Relaxed structures from a DFT study of these cases:
- an O vacancy near the interface of amorphous SiO2 on amorphous InGaZnO4 (model 2)
- an O vacancy with added N near the interface of amorphous SiO2 on amorphous InGaZnO4 (model 2)

They can include metastable forms and reference structures, such as a clean host or a free molecule. Learned potentials proposed many of the starting structures, and made any amorphous part.

A periodic cell (Ga20In20NO149Si35Zn20, charge -1), relaxed in r2SCAN:
245
Lattice="11 0 0 0 11 0 0 0 26.7144" pbc="T T T"
In 0.054 9.036 0.04
In 8.455 5.766 0.105
Zn 9.039 1.072 0.185
O 7.028 1.466 0.155
O 3.485 9.062 0.157
Zn 10.759 3.474 0.624
N 7.019 4.091 0.697
O 6.838 6.992 0.863
O 6.942 9.59 0.986
O 9.831 10.516 1.014
Ga 2.601 10.563 1.113
O 9.818 7.729 1.197
Zn 2.699 7.603 1.276
Zn 6.132 0.329 1.432
O 3.821 6.107 1.594
O 9.561 2.337 1.703
In 5.656 5.401 1.656
Zn 2.441 2.627 1.783
O 1.45 9.245 1.819
O 4.296 10.986 1.837
O 9.229 5.229 2.042
O 1.696 0.925 2.137
O 1.049 4.075 2.061
Zn 10.841 6.433 2.17
In 8.631 9.139 2.3
Zn 10.614 0.768 2.423
In 7.894 3.275 2.523
O 3.831 3.465 2.766
O 1.532 6.89 2.897
O 6.57 1.736 3.189
In 2.828 5.263 3.262
O 6.714 5.064 3.534
Ga 4.558 10.165 3.498
O 8.969 10.812 3.54
Ga 1.597 8.627 3.626
Ga 8.547 5.887 3.716
O 8.047 7.663 3.703
O 3.47 8.725 3.746
O 6.364 10.071 3.786
In 10.978 3.801 3.857
Zn 4.824 2.313 3.96
Zn 1.908 0.862 4.247
O 0.19 1.757 4.215
O 8.947 3.861 4.328
O 10.358 6.043 4.33
Ga 7.373 0.537 4.439
O 3.842 0.598 4.469
O 4.27 6.154 4.541
O 0.896 10.056 4.615
Zn 10.134 0.223 5.108
O 1.647 4.583 5.088
Zn 6.92 8.547 5.06
Ga 5.726 5.167 5.19
Ga 3.675 7.689 5.452
O 4.63 3.541 5.553
O 1.712 7.8 5.551
O 8.585 1.305 5.655
O 4.975 9.02 5.949
Ga 2.845 3.576 6.123
O 6.578 6.742 6.116
O 6.125 0.962 6.217
In 0.303 6.287 6.153
O 8.181 9.587 6.172
O 2.382 1.771 6.315
In 8.951 3.227 6.384
O 7 4.255 6.37
In 4.258 0.058 6.5
Ga 1.046 9.487 6.462
O 10.952 10.989 6.921
O 9.501 5.304 7.116
O 3.876 6.81 7.13
Zn 6.052 2.721 7.177
Zn 7.783 0.369 7.284
Ga 7.674 5.801 7.3
O 2.628 9.905 7.291
Ga 0.869 1.497 7.402
O 10.84 3.019 7.367
Zn 5.535 7.802 7.464
O 10.826 8.322 7.464
Ga 9.005 8.851 7.591
O 2.851 4.107 7.875
O 7.989 2.267 8.117
O 1.033 6.065 8.209
Ga 2.94 5.929 8.383
O 8.167 7.397 8.355
O 4.39 0.602 8.592
Zn 10.872 4.51 8.608
O 8.335 10.125 8.829
Zn 3.312 2.484 8.863
O 5.384 3.058 8.975
O 1.618 1.461 9.091
O 7.144 5.246 9.061
O 5.39 8.724 9.079
Ga 0.618 7.813 9.236
In 3.513 9.688 9.166
O 2.515 7.745 9.608
Ga 8.558 2.696 9.785
Ga 8.664 6.176 9.802
Ga 5.611 4.634 9.907
O 4.102 5.721 9.855
Zn 9.803 10.587 10.031
O 9.456 4.381 10.14
O 0.446 9.562 10.064
O 9.921 1.519 10.186
O 10.292 7.047 10.246
In 7.019 8.961 10.291
In 5.278 1.339 10.386
Ga 0.655 2.004 10.53
O 3.688 2.633 10.845
O 1.031 3.802 10.89
O 7.325 2.153 11.093
Ga 3.653 7.083 11.15
O 3.462 10.571 11.057
O 7.852 7.13 11.179
O 6.072 10.628 11.324
O 8.71 9.743 11.55
Ga 2.744 3.908 11.665
O 5.887 4.737 11.745
In 1.546 10.104 11.743
Zn 10.567 4.694 11.895
O 5.266 7.855 11.885
O 0.884 1.091 12.102
In 9.641 7.948 12.238
O 2.949 5.683 12.266
O 2.686 8.267 12.326
In 7.626 0.407 12.436
Zn 6.913 3.393 12.657
In 4.39 9.656 12.749
In 6.664 6.415 12.762
O 10.751 6.304 12.868
Zn 1.44 7.042 13.192
O 0.284 9.065 13.319
O 2.632 3.393 13.442
O 6.202 1.839 13.499
O 8.076 4.733 13.526
O 10.347 3.468 13.613
O 8.147 7.577 13.833
O 2.427 10.512 13.808
O 8.981 0.741 13.857
In 0.964 2.104 13.882
O 5.603 10.473 14.199
In 3.461 5.079 14.269
O 5.282 6.208 14.425
Si 1.13 9.86 14.49
Si 9.177 4.102 14.569
Si 5.623 0.99 14.76
O 0.162 0.071 15.017
O 2.163 6.494 15.106
Si 9.52 10.994 15.148
O 4.165 1.536 15.225
O 8.947 9.509 15.334
O 8.303 3.041 15.441
Si 8.163 8.112 15.356
O 4.027 8.232 15.62
O 1.645 2.472 15.738
O 9.856 5.027 15.743
Si 5.3 7.232 15.715
O 6.602 8.142 15.82
O 1.439 8.918 15.762
O 6.6 1.159 16.062
Si 3.174 2.411 16.13
Si 2.522 7.767 16.061
O 3.888 3.984 16.164
O 9.188 0.794 16.505
Si 7.989 1.87 16.5
O 8.883 7.252 16.503
O 5.092 6.224 16.97
Si 9.41 5.846 17.071
Si 4.66 4.742 17.435
O 2.559 7.521 17.644
O 3.2 1.931 17.661
O 5.933 3.897 17.867
O 8.246 5.085 17.901
O 7.988 2.438 18.013
O 10.574 6.172 18.15
O 0.788 0.755 18.399
Si 7.417 3.85 18.524
O 3.65 4.819 18.666
Si 2.052 1.752 18.777
O 1.428 3.172 19.232
Si 2.593 7.908 19.215
O 9.914 9.746 19.247
O 3.01 9.442 19.485
Si 10.886 0.035 19.556
Si 10.87 6.53 19.712
O 1.149 7.508 19.795
O 2.926 1.071 19.965
O 3.669 7.028 20.021
O 7.393 3.899 20.132
Si 3.81 5.435 20.166
O 9.938 1.124 20.313
O 9.706 7.409 20.438
O 0.132 5.117 20.482
Si 2.585 10.604 20.547
Si 1.27 3.964 20.639
Si 9.316 8.977 20.598
O 0.986 10.516 20.64
O 5.264 5.22 20.76
O 7.722 9.036 20.942
O 2.655 4.724 21.032
Si 6.524 4.451 21.392
O 0.995 2.816 21.739
O 7.772 0.533 21.832
Si 9.394 0.595 21.76
O 9.837 9.986 21.815
O 3.218 10.491 21.998
Si 7.257 10.008 22.195
O 5.93 3.227 22.255
O 7.367 5.487 22.266
O 5.667 9.847 22.276
O 10.018 1.541 22.903
Si 4.446 10.588 23.026
Si 0.462 2.252 23.153
O 4.953 1.075 23.377
O 9.656 5.03 23.398
O 8.817 7.444 23.372
Si 8.291 5.911 23.532
Si 5.346 2.614 23.618
O 7.86 9.769 23.685
O 1.359 1.18 23.987
O 3.949 3.32 24.117
O 0.516 3.497 24.161
O 0.977 6.03 24.275
Si 8.875 8.707 24.398
O 3.955 9.885 24.377
Si 10.823 4.904 24.488
O 6.465 2.845 24.773
O 3.281 7.345 24.832
O 10.326 9.211 24.819
O 7.597 5.664 24.936
Si 2.099 6.377 25.397
Si 4.044 8.663 25.424
Si 1.185 1.242 25.621
Si 3.423 3.472 25.642
O 5.613 8.339 25.602
O 2.783 4.937 25.846
O 8.169 8.261 25.802
O 10.293 4.876 26.036
O 10.753 1.807 26.112
O 2.318 2.367 26.186
O 1.56 10.812 26.259
Si 6.34 2.9 26.406
O 4.689 3.087 26.611
O 1.346 7.136 26.605
Si 6.806 8.34 26.672

A periodic cell (Ga20In20NO149Si35Zn20, charge -1), relaxed in r2SCAN:
245
Lattice="11 0 0 0 11 0 0 0 26.7144" pbc="T T T"
O 1.238 7.006 0.077
O 3.675 9.19 0.082
In 10.764 9.422 0.108
Zn 8.923 1.622 0.34
N 7.602 3.138 0.465
Zn 5.297 10.47 0.549
Zn 10.878 3.618 0.682
O 6.745 6.509 0.651
O 6.543 9.035 0.995
O 9.452 10.887 0.953
Zn 2.678 7.748 1.249
Ga 2.391 10.68 1.269
O 9.804 8.208 1.47
O 3.955 6.423 1.689
Zn 10.842 6.609 1.713
Zn 2.454 2.616 1.783
O 1.422 9.235 1.811
O 4.069 0.059 1.899
O 1.178 4.191 2.015
O 9.188 5.45 1.982
O 9.835 2.633 2.101
O 1.493 1.012 2.244
In 8.289 9.406 2.276
Zn 10.463 0.804 2.547
In 5.769 6.711 2.558
In 7.937 3.441 2.675
O 3.638 3.449 2.959
O 1.349 6.863 2.951
In 2.823 5.354 3.158
O 7.466 7.693 3.419
Ga 4.554 10.276 3.514
O 6.649 2.095 3.556
O 6.831 5.129 3.59
O 8.944 10.902 3.589
In 0.089 3.619 3.732
Ga 8.648 6.112 3.725
Ga 1.524 8.576 3.666
O 3.464 8.791 3.737
O 6.379 10.217 3.753
Zn 4.83 2.442 4.039
Zn 1.915 0.867 4.354
O 9.23 4.21 4.422
O 4.469 6.292 4.396
O 3.861 0.671 4.523
Ga 7.347 0.694 4.526
O 0.217 1.733 4.498
O 0.896 10.048 4.636
O 9.895 6.976 4.721
O 1.578 4.676 5.075
Zn 6.91 8.667 5.117
Zn 10.098 0.135 5.21
Ga 5.796 5.173 5.266
Ga 3.71 7.748 5.431
O 4.614 3.691 5.633
O 1.773 7.799 5.562
O 8.651 1.383 5.713
O 5.03 9.051 5.941
Ga 2.799 3.674 6.136
In 0.232 6.338 6.125
O 6.64 6.766 6.137
O 8.276 9.631 6.118
O 6.187 0.974 6.273
O 2.456 1.84 6.383
In 9.088 3.296 6.4
O 7.091 4.261 6.372
In 4.299 0.111 6.533
Ga 1.091 9.485 6.479
O 3.948 6.735 7.027
O 0.008 10.983 6.981
Zn 6.16 2.753 7.224
O 9.563 5.307 7.246
Zn 7.87 0.441 7.34
Ga 7.749 5.825 7.305
O 2.696 9.901 7.273
Ga 0.915 1.509 7.416
O 10.903 3.029 7.473
Zn 5.554 7.78 7.472
O 10.87 8.353 7.484
Ga 9.052 8.861 7.553
O 2.817 4.15 7.908
O 8.045 2.323 8.142
O 1.072 6.124 8.194
Ga 2.973 5.981 8.356
O 8.2 7.442 8.366
O 4.431 0.617 8.608
Zn 0.001 4.536 8.685
Zn 3.342 2.511 8.841
O 8.385 10.146 8.794
O 5.408 3.078 8.979
O 1.675 1.43 9.108
O 7.183 5.274 9.056
O 5.417 8.736 9.061
Ga 0.658 7.824 9.226
In 3.544 9.719 9.175
O 2.574 7.765 9.57
Ga 8.607 2.723 9.813
O 4.169 5.769 9.808
Ga 8.716 6.18 9.796
Ga 5.652 4.658 9.898
Zn 9.856 10.585 10.005
O 0.501 9.571 10.061
O 9.947 1.516 10.212
O 9.478 4.396 10.193
O 10.338 7.058 10.248
In 7.07 8.958 10.253
In 5.3 1.354 10.405
Ga 0.689 1.996 10.518
O 3.708 2.645 10.835
O 1.042 3.812 10.85
O 7.353 2.161 11.099
Ga 3.699 7.088 11.123
O 3.502 10.591 11.068
O 7.889 7.132 11.171
O 6.115 10.624 11.3
O 8.753 9.74 11.518
Ga 2.748 3.908 11.644
O 5.908 4.74 11.74
In 1.582 10.114 11.745
Zn 10.573 4.681 11.912
O 5.302 7.852 11.875
O 0.92 1.099 12.1
O 2.984 5.68 12.228
In 9.673 7.945 12.231
O 2.717 8.264 12.295
In 7.673 0.406 12.403
Zn 6.915 3.386 12.662
In 6.698 6.415 12.75
In 4.428 9.643 12.733
O 10.777 6.296 12.871
Zn 1.473 7.031 13.148
O 0.31 9.059 13.305
O 2.624 3.401 13.422
O 6.211 1.816 13.485
O 8.082 4.722 13.534
O 10.352 3.45 13.609
O 8.177 7.568 13.83
O 2.452 10.495 13.807
O 8.997 0.704 13.857
In 0.974 2.096 13.881
In 3.495 5.067 14.236
O 5.611 10.447 14.2
O 5.306 6.199 14.413
Si 1.153 9.844 14.484
Si 9.181 4.078 14.568
Si 5.634 0.966 14.748
O 0.184 0.052 15.016
O 2.187 6.477 15.058
Si 9.544 10.963 15.147
O 4.179 1.519 15.222
O 8.307 3.007 15.426
Si 8.187 8.087 15.358
O 8.986 9.476 15.351
O 4.047 8.208 15.627
O 1.657 2.453 15.733
Si 5.322 7.212 15.711
O 9.861 4.987 15.753
O 6.623 8.124 15.816
O 1.458 8.894 15.752
O 6.612 1.123 16.049
Si 2.535 7.734 16.033
Si 3.185 2.393 16.125
O 3.896 3.965 16.141
O 9.206 0.768 16.5
Si 7.999 1.835 16.485
O 8.891 7.214 16.507
O 5.122 6.194 16.96
Si 9.403 5.805 17.076
Si 4.664 4.717 17.415
O 2.544 7.442 17.609
O 3.2 1.92 17.661
O 5.92 3.85 17.857
O 8.227 5.049 17.895
O 7.992 2.399 17.997
O 10.562 6.111 18.165
O 0.771 0.748 18.379
Si 7.406 3.803 18.508
O 3.634 4.801 18.631
Si 2.048 1.724 18.772
Si 2.583 7.863 19.167
O 9.879 9.733 19.226
O 1.43 3.139 19.252
O 2.992 9.406 19.395
Si 10.867 0.013 19.524
Si 10.87 6.49 19.717
O 1.146 7.473 19.77
O 2.908 1.013 19.955
O 3.663 7.009 19.994
O 7.38 3.82 20.116
Si 3.811 5.416 20.128
O 9.956 1.096 20.331
O 9.713 7.383 20.436
O 0.147 5.09 20.509
Si 2.558 10.53 20.49
Si 9.318 8.951 20.584
O 0.963 10.442 20.581
Si 1.29 3.937 20.655
O 5.279 5.209 20.682
O 7.725 9.021 20.914
O 2.678 4.701 21.021
Si 6.513 4.43 21.347
Si 9.435 0.552 21.781
O 1.042 2.796 21.772
O 9.845 9.936 21.82
O 7.815 0.511 21.875
O 3.149 10.335 21.952
O 7.388 5.502 22.147
O 5.654 9.915 22.136
Si 7.25 9.99 22.16
O 5.887 3.261 22.256
O 10.086 1.481 22.925
Si 4.409 10.563 22.919
O 4.738 1.105 23.205
Si 0.498 2.243 23.185
O 9.595 4.947 23.392
O 8.844 7.379 23.392
Si 8.25 5.865 23.467
Si 5.272 2.579 23.574
O 7.755 9.651 23.663
O 1.395 1.224 24.088
O 3.948 3.353 24.168
O 0.507 3.507 24.171
O 4.068 9.81 24.292
O 0.87 6.043 24.355
Si 8.811 8.651 24.406
Si 10.753 4.881 24.492
O 6.406 2.605 24.716
O 7.446 5.576 24.803
O 10.216 9.267 24.848
O 3.038 7.408 24.889
Si 4.042 8.588 25.337
O 5.544 7.992 25.439
Si 1.967 6.355 25.504
Si 1.226 1.359 25.714
Si 3.516 3.555 25.715
O 8.131 8.152 25.806
O 2.741 4.955 25.903
O 10.205 4.867 26.032
O 10.85 1.982 26.264
O 2.47 2.363 26.282
Si 6.241 2.481 26.355
O 1.47 10.879 26.35
Si 6.726 7.902 26.532
O 6.227 0.924 26.665
O 4.825 3.325 26.652
In 8.169 5.126 26.674

A periodic cell (Ga20In20NO149Si35Zn20, net moment 1 μB), relaxed in r2SCAN:
245
Lattice="11 0 0 0 11 0 0 0 26.7144" pbc="T T T"
In 8.716 6.103 0.126
O 3.666 9.107 0.053
In 10.937 9.152 0.063
Zn 9.088 1.413 0.269
N 7.55 2.68 0.377
Zn 5.166 10.498 0.472
Zn 10.848 3.619 0.684
O 6.713 6.675 0.686
O 6.574 9.232 0.91
O 9.61 10.657 0.94
Zn 2.65 7.674 1.21
O 9.678 7.843 1.265
Ga 2.343 10.693 1.308
Zn 2.429 2.627 1.743
O 3.924 6.355 1.685
O 1.374 9.228 1.832
O 4.039 0.021 1.911
O 9.802 2.549 2.041
O 1.126 4.175 2.074
O 9.052 5.303 2.057
In 8.305 9.338 2.218
O 1.491 1.028 2.282
In 7.896 3.38 2.526
Zn 10.656 6.699 2.481
Zn 10.488 0.74 2.567
In 5.718 6.657 2.569
O 3.653 3.41 2.915
O 1.476 6.908 2.931
In 2.816 5.289 3.172
O 7.465 7.633 3.41
O 6.64 2.047 3.49
Ga 4.577 10.281 3.515
O 8.949 10.824 3.544
O 6.734 5.045 3.597
In 0.02 3.55 3.743
Ga 1.641 8.611 3.695
Ga 8.464 5.936 3.837
O 3.53 8.775 3.756
O 6.392 10.182 3.762
Zn 4.826 2.414 4.028
Zn 1.907 0.888 4.414
O 9.131 4.104 4.412
O 4.439 6.259 4.409
O 10.03 6.751 4.423
O 3.869 0.651 4.543
Ga 7.35 0.672 4.494
O 0.15 1.667 4.488
O 0.921 10.031 4.658
O 1.536 4.647 5.071
Zn 6.916 8.653 5.11
Zn 10.061 0.036 5.224
Ga 5.73 5.127 5.305
Ga 3.734 7.714 5.467
O 4.561 3.647 5.618
O 1.792 7.769 5.564
O 8.639 1.32 5.7
O 5.061 9.011 5.969
Ga 2.756 3.644 6.146
In 0.251 6.307 6.112
O 6.667 6.724 6.092
O 8.362 9.55 6.065
O 6.194 0.944 6.27
O 2.384 1.816 6.344
In 9.058 3.244 6.402
O 7.046 4.221 6.39
In 4.322 0.064 6.545
Ga 1.096 9.469 6.502
O 3.994 6.677 7.038
O 10.994 10.948 6.998
O 9.56 5.311 7.117
Zn 7.867 0.411 7.344
Zn 6.152 2.702 7.261
Ga 7.74 5.784 7.305
O 2.713 9.86 7.272
Ga 0.878 1.489 7.431
O 10.867 8.302 7.448
O 10.876 3.02 7.47
Zn 5.596 7.742 7.49
Ga 9.051 8.829 7.572
O 2.803 4.126 7.912
O 8.043 2.296 8.14
O 1.072 6.097 8.188
O 8.187 7.399 8.342
Ga 2.978 5.963 8.369
O 4.424 0.609 8.607
Zn 0.023 4.508 8.703
O 8.371 10.118 8.779
Zn 3.335 2.497 8.857
O 5.399 3.061 8.998
O 1.665 1.425 9.105
O 7.19 5.238 9.055
O 5.424 8.73 9.057
Ga 0.66 7.805 9.224
In 3.546 9.703 9.188
O 2.575 7.741 9.554
Ga 8.602 2.71 9.817
O 4.179 5.761 9.812
Ga 8.703 6.175 9.806
Ga 5.655 4.642 9.914
O 0.501 9.564 10.034
Zn 9.84 10.57 10.006
O 9.95 1.503 10.189
O 9.486 4.39 10.165
O 10.318 7.067 10.229
In 7.031 8.954 10.308
In 5.278 1.345 10.432
Ga 0.686 1.989 10.526
O 3.688 2.638 10.841
O 1.035 3.813 10.832
O 7.352 2.161 11.104
Ga 3.708 7.082 11.132
O 3.499 10.589 11.071
O 7.879 7.127 11.174
O 6.102 10.631 11.325
O 8.735 9.744 11.517
Ga 2.736 3.91 11.651
O 5.915 4.741 11.747
In 1.57 10.116 11.735
Zn 10.567 4.67 11.918
O 5.308 7.869 11.878
O 0.915 1.102 12.108
O 2.989 5.678 12.229
In 9.667 7.951 12.235
O 2.71 8.264 12.279
In 7.657 0.411 12.433
Zn 6.927 3.391 12.675
O 10.777 6.302 12.845
In 6.701 6.415 12.768
In 4.401 9.648 12.771
Zn 1.475 7.022 13.14
O 0.299 9.078 13.285
O 2.611 3.404 13.423
O 6.204 1.834 13.497
O 8.094 4.736 13.529
O 10.356 3.465 13.619
O 8.18 7.586 13.829
O 2.448 10.491 13.801
O 9.005 0.741 13.855
In 0.969 2.099 13.899
In 3.495 5.059 14.248
O 5.609 10.473 14.21
O 5.303 6.201 14.411
Si 1.14 9.851 14.475
Si 9.186 4.101 14.579
Si 5.633 0.991 14.769
O 0.182 0.065 15.013
O 2.178 6.478 15.034
O 4.179 1.544 15.246
Si 9.538 10.997 15.153
O 8.964 9.514 15.341
O 8.306 3.041 15.442
Si 8.181 8.116 15.356
O 4.034 8.215 15.595
O 1.66 2.469 15.746
Si 5.316 7.226 15.703
O 1.438 8.889 15.732
O 9.862 5.025 15.752
O 6.614 8.144 15.798
Si 2.523 7.736 16.009
O 6.618 1.154 16.064
Si 3.185 2.416 16.152
O 3.889 3.993 16.166
O 9.21 0.806 16.506
Si 8.001 1.873 16.509
O 8.894 7.254 16.506
O 5.124 6.221 16.959
Si 9.399 5.842 17.078
Si 4.667 4.75 17.435
O 2.537 7.436 17.581
O 3.202 1.962 17.692
O 5.92 3.877 17.877
O 8.215 5.09 17.886
O 7.995 2.443 18.023
O 10.55 6.137 18.176
O 0.761 0.83 18.402
Si 7.406 3.853 18.527
O 3.663 4.859 18.668
Si 2.051 1.785 18.807
Si 2.56 7.919 19.122
O 9.855 9.807 19.23
O 1.462 3.209 19.291
O 2.955 9.473 19.294
Si 10.859 0.074 19.532
Si 10.866 6.548 19.718
O 1.121 7.557 19.733
O 2.899 1.053 19.988
O 3.636 7.101 19.985
O 7.383 3.927 20.14
Si 3.839 5.519 20.147
O 9.964 1.152 20.368
O 9.7 7.439 20.434
O 0.185 5.17 20.534
Si 2.549 10.546 20.45
Si 9.312 9.009 20.582
O 0.955 10.471 20.571
Si 1.331 4.021 20.686
O 5.329 5.403 20.693
O 7.721 9.088 20.933
O 2.725 4.781 21.052
Si 6.45 4.464 21.359
Si 9.463 0.595 21.816
O 1.073 2.884 21.81
O 9.853 9.972 21.834
O 7.844 0.567 21.943
O 3.163 10.25 21.886
O 5.644 3.253 22.054
O 5.676 9.99 22.21
Si 7.267 10.046 22.192
O 7.266 5.324 22.431
Si 4.359 10.599 22.895
O 10.142 1.507 22.959
O 4.561 1.166 23.133
Si 0.551 2.278 23.205
Si 5.112 2.639 23.434
O 9.625 4.893 23.425
O 8.759 7.298 23.431
Si 8.255 5.754 23.631
O 7.801 9.659 23.68
O 1.453 1.242 24.09
O 3.833 3.436 24.102
O 0.57 3.51 24.241
O 0.878 6.087 24.234
O 4.008 9.905 24.299
Si 8.816 8.61 24.378
O 6.33 2.719 24.504
Si 10.813 4.893 24.495
O 3.124 7.419 24.68
O 10.249 9.127 24.841
O 7.708 5.51 25.11
Si 1.987 6.476 25.344
O 5.558 8.088 25.349
Si 4.025 8.624 25.26
Si 1.286 1.369 25.713
Si 3.474 3.673 25.664
O 8.108 8.148 25.81
O 2.695 5.074 25.875
Si 6.119 2.488 26.109
O 10.36 4.956 26.073
O 5.793 0.954 26.297
O 10.884 1.952 26.27
O 2.47 2.457 26.292
O 1.557 10.898 26.348
O 4.85 3.488 26.52
O 1.293 7.304 26.548
Si 6.647 8.032 26.517

A periodic cell (Ga20In20NO149Si35Zn20, net moment 1 μB), relaxed in r2SCAN:
245
Lattice="11 0 0 0 11 0 0 0 26.7144" pbc="T T T"
N 7.74 3.059 0.02
In 8.224 5.234 0.025
O 3.723 9.152 0.036
O 6.183 1.001 0.096
In 10.877 9.196 0.117
Zn 9.062 1.542 0.214
Zn 5.247 10.46 0.501
Zn 10.88 3.671 0.697
O 6.69 6.525 0.666
O 9.562 10.816 0.917
O 6.562 9.079 0.962
Zn 2.666 7.74 1.197
Ga 2.361 10.732 1.296
O 9.754 8.141 1.526
Zn 2.454 2.654 1.748
O 3.934 6.423 1.687
O 1.43 9.259 1.827
O 4.056 0.054 1.888
O 9.723 2.622 2.017
O 1.133 4.193 2.082
O 9.006 5.372 2.075
In 8.29 9.449 2.229
O 1.492 1.067 2.269
Zn 10.622 6.713 2.387
Zn 10.46 0.814 2.52
In 5.72 6.732 2.576
O 3.67 3.479 2.897
In 8.013 3.461 2.877
O 1.437 6.916 2.935
In 2.826 5.354 3.163
O 7.412 7.717 3.442
O 6.629 2.111 3.509
Ga 4.551 10.32 3.504
O 8.913 10.934 3.56
O 6.766 5.126 3.663
Ga 1.601 8.627 3.675
In 0.102 3.62 3.804
Ga 8.454 6.122 3.826
O 3.503 8.818 3.771
O 6.365 10.243 3.763
Zn 4.802 2.466 4.033
Zn 1.89 0.894 4.385
O 4.439 6.307 4.409
O 10.027 6.824 4.449
O 3.855 0.701 4.528
Ga 7.327 0.716 4.52
O 0.148 1.704 4.452
O 9.227 4.176 4.504
O 0.899 10.06 4.644
O 1.557 4.69 5.094
Zn 6.876 8.726 5.131
Zn 10.051 0.105 5.208
Ga 5.72 5.19 5.337
Ga 3.709 7.759 5.464
O 4.56 3.693 5.628
O 1.771 7.803 5.567
O 8.63 1.394 5.713
O 5.036 9.054 5.983
In 0.22 6.351 6.132
O 6.655 6.771 6.124
O 8.33 9.607 6.084
Ga 2.762 3.677 6.168
O 6.183 0.979 6.264
O 2.384 1.846 6.343
O 7.048 4.258 6.4
In 4.298 0.109 6.535
In 9.074 3.291 6.476
Ga 1.076 9.498 6.486
O 3.982 6.696 7.021
O 10.98 10.986 6.979
O 9.552 5.353 7.177
Zn 7.868 0.444 7.346
Zn 6.156 2.735 7.259
Ga 7.732 5.823 7.322
O 2.688 9.901 7.265
Ga 0.886 1.505 7.436
O 10.849 8.334 7.449
O 10.903 3.05 7.503
Zn 5.571 7.772 7.496
Ga 9.034 8.864 7.577
O 2.797 4.148 7.936
O 8.038 2.318 8.163
O 1.071 6.123 8.187
Ga 2.978 5.996 8.368
O 8.173 7.443 8.372
O 4.426 0.626 8.6
Zn 0.088 4.513 8.767
O 8.363 10.152 8.788
Zn 3.34 2.509 8.86
O 5.399 3.075 8.998
O 1.677 1.419 9.105
O 7.194 5.256 9.064
O 5.406 8.741 9.07
Ga 0.655 7.824 9.218
In 3.535 9.725 9.175
O 2.575 7.756 9.542
Ga 8.604 2.716 9.841
O 4.194 5.784 9.798
Ga 8.718 6.177 9.807
Ga 5.659 4.653 9.914
O 0.499 9.577 10.026
Zn 9.832 10.575 10.021
O 9.953 1.507 10.192
O 9.482 4.392 10.19
O 10.329 7.069 10.232
In 7.039 8.942 10.294
In 5.285 1.348 10.426
Ga 0.691 1.981 10.521
O 3.689 2.635 10.841
O 1.031 3.816 10.803
O 7.349 2.151 11.113
Ga 3.717 7.085 11.122
O 3.494 10.593 11.065
O 7.886 7.118 11.178
O 6.098 10.623 11.31
O 8.732 9.731 11.518
Ga 2.729 3.906 11.639
O 5.907 4.732 11.749
In 1.571 10.107 11.731
Zn 10.555 4.656 11.928
O 5.313 7.86 11.877
O 0.919 1.095 12.101
O 2.994 5.671 12.214
In 9.666 7.939 12.241
O 2.712 8.256 12.264
In 7.641 0.39 12.438
Zn 6.915 3.379 12.68
O 10.778 6.288 12.847
In 6.701 6.404 12.765
In 4.405 9.64 12.75
Zn 1.481 7.004 13.12
O 0.304 9.062 13.275
O 2.588 3.397 13.409
O 6.19 1.819 13.495
O 8.09 4.72 13.525
O 10.351 3.446 13.609
O 9.011 0.706 13.843
O 8.178 7.562 13.831
O 2.454 10.472 13.794
In 0.96 2.08 13.895
In 3.499 5.036 14.233
O 5.621 10.448 14.192
O 5.304 6.178 14.407
Si 1.148 9.828 14.467
Si 9.178 4.077 14.571
Si 5.627 0.962 14.761
O 0.188 0.04 15.004
O 2.18 6.456 15.008
Si 9.545 10.963 15.14
O 4.17 1.5 15.243
O 8.972 9.482 15.336
O 8.298 3.002 15.413
Si 8.181 8.087 15.359
O 4.036 8.186 15.604
O 1.652 2.434 15.741
Si 5.316 7.195 15.705
O 1.444 8.864 15.723
O 9.852 4.988 15.754
O 6.615 8.112 15.805
Si 2.522 7.703 15.995
O 6.618 1.114 16.05
Si 3.176 2.376 16.148
O 3.881 3.952 16.142
O 9.216 0.774 16.489
Si 8.003 1.833 16.482
O 8.898 7.225 16.505
O 5.12 6.178 16.952
Si 9.384 5.806 17.077
Si 4.655 4.705 17.414
O 2.516 7.372 17.56
O 3.191 1.916 17.687
O 5.903 3.821 17.846
O 8.184 5.057 17.864
O 8.001 2.403 17.991
O 10.526 6.091 18.186
O 0.755 0.771 18.404
Si 7.392 3.801 18.492
O 3.634 4.803 18.634
Si 2.047 1.723 18.808
Si 2.558 7.855 19.1
O 1.455 3.145 19.294
O 2.951 9.411 19.256
O 9.838 9.764 19.255
Si 10.857 0.02 19.543
Si 10.86 6.498 19.725
O 1.129 7.487 19.729
O 2.898 0.979 19.982
O 3.648 7.042 19.953
O 7.372 3.829 20.099
Si 3.822 5.456 20.113
O 9.991 1.109 20.394
Si 2.55 10.466 20.431
O 0.168 5.113 20.531
O 9.716 7.398 20.459
O 5.308 5.294 20.643
Si 9.323 8.966 20.619
O 0.958 10.392 20.561
Si 1.319 3.97 20.68
O 2.711 4.737 21.033
O 7.738 9.038 20.983
Si 6.484 4.435 21.313
Si 9.488 0.555 21.844
O 1.076 2.847 21.816
O 9.875 9.933 21.864
O 3.17 10.118 21.856
O 7.872 0.528 21.974
O 5.772 3.265 22.157
O 7.369 5.427 22.196
O 5.698 9.996 22.191
Si 7.289 10.011 22.233
Si 4.352 10.558 22.846
O 4.437 1.157 22.971
O 10.153 1.481 22.986
Si 0.55 2.277 23.221
Si 5.093 2.551 23.417
O 9.6 4.899 23.425
O 8.803 7.31 23.435
Si 8.237 5.787 23.504
O 7.787 9.622 23.731
O 1.472 1.267 24.111
O 3.878 3.417 24.102
O 0.546 3.528 24.231
O 0.871 6.078 24.293
O 4.093 9.901 24.289
Si 8.829 8.587 24.439
O 6.242 2.334 24.538
Si 10.778 4.904 24.508
O 3.131 7.436 24.708
O 7.445 5.452 24.85
O 10.245 9.173 24.879
Si 4.086 8.616 25.263
Si 2.004 6.477 25.379
O 5.6 8.034 25.377
Si 1.312 1.395 25.731
Si 3.525 3.666 25.663
O 8.166 8.053 25.848
O 2.752 5.069 25.874
O 10.237 4.929 26.059
Si 6.198 2.44 26.159
O 10.939 2.016 26.307
O 2.526 2.457 26.3
O 1.563 10.918 26.35
O 4.91 3.438 26.504
Si 6.72 7.912 26.528
O 1.304 7.281 26.59
